Relaxed point defects in Pr3Ca3Pd12Mg4 (R3m)

Each is one defect in a periodic cell, named by the atoms that it adds and removes. Nearby atoms may have rearranged, and its site needn't be the most stable one. Unless it was free, the lattice is the bulk crystal's, which may come from another functional.

One interstitial H atom (Ca3HMg4Pd12Pr3), relaxed in r2SCAN with the lattice free:
23
Lattice="0 -7.8932 2.8068 -6.8357 -11.8398 0 6.8357 -11.8398 0" pbc="T T T"
Pd 0.023 -18.486 0.887
Pd -2.298 -14.466 0.887
Pd 2.344 -14.466 0.887
Ca 0.023 -10.311 1.005
Ca -2.054 -6.714 1.005
Ca 2.1 -6.714 1.005
Mg 0.023 -15.806 1.299
Mg -3.358 -9.865 1.316
Mg 3.405 -9.865 1.316
Mg 0.023 -4.008 1.316
Pr 0.023 -21.337 1.652
Pr -4.767 -13.04 1.652
Pr 4.814 -13.04 1.652
Pd -2.269 -17.13 1.763
Pd 2.316 -17.13 1.763
Pd 0.023 -13.159 1.763
H 0.023 -23.699 1.914
Pd -2.253 -19.748 2.716
Pd 2.299 -19.748 2.716
Pd -4.528 -15.806 2.716
Pd 4.575 -15.806 2.716
Pd -2.252 -11.864 2.716
Pd 2.299 -11.864 2.716
